Relaxed crystal structures

Bi2Se3 (P63mc), relaxed in rev-vdW-DF2:
{"group": "P6_3mc", "cell": {"a": 4.161, "c": 19.532}, "sites": [["Se", "2b", "1/3", "2/3", 0.0703], ["Bi", "2a", 0, 0, 0.1514], ["Se", "2b", "2/3", "1/3", 0.2506], ["Bi", "2b", "1/3", "2/3", 0.3503], ["Se", "2a", 0, 0, 0.4312]]}

Bi2Se3 (P-3c1), relaxed in rev-vdW-DF2:
{"group": "P-3c1", "cell": {"a": 10.983, "c": 20.432}, "sites": [["Se", "2b", 0, 0, 0], ["Se", "12g", 0.1423, 0.4293, -0.0007], ["Bi", "4d", "1/3", "2/3", 0.0965], ["Bi", "12g", 0.4771, 0.0961, 0.0959], ["Bi", "12g", 0.1911, 0.2398, 0.0943], ["Se", "4d", "2/3", "1/3", 0.1744], ["Se", "12g", 0.8126, 0.7613, 0.1714], ["Se", "12g", 0.5229, 0.9031, 0.1739]]}

Bi2Se3 (C2/c), relaxed in rev-vdW-DF2:
{"group": "C2/c", "cell": {"a": 10.935, "b": 10.935, "c": 20.283, "beta": 91.43}, "sites": [["Se", "4a", 0, 0, 0], ["Se", "4c", 0.25, 0.25, 0], ["Se", "8f", 0.8757, 0.3753, -0.0034], ["Bi", "8f", 0.85, 0.1568, 0.0955], ["Bi", "8f", 0.0995, 0.4057, 0.0969], ["Bi", "8f", 0.7219, 0.5307, 0.0957], ["Bi", "8f", 0.9748, 0.779, 0.096], ["Se", "8f", 0.692, 0.3148, 0.1735], ["Se", "8f", 0.9369, 0.5667, 0.1736], ["Se", "8f", 0.5713, 0.6889, 0.1745], ["Se", "8f", 0.8136, 0.9484, 0.1734]]}

BiSe2 (P-3m1), relaxed in rev-vdW-DF2:
{"group": "P-3m1", "cell": {"a": 4.282, "c": 5.084}, "sites": [["Bi", "1a", 0, 0, 0], ["Se", "2d", "1/3", "2/3", 0.3202]]}

BiSe2 (C2/m), no spin, relaxed in rev-vdW-DF2:
{"group": "C2/m", "cell": {"a": 7.317, "b": 4.179, "c": 5.485, "beta": 97.83}, "sites": [["Bi", "2a", 0, 0, 0], ["Se", "4i", 0.3582, 0, 0.3125]]}
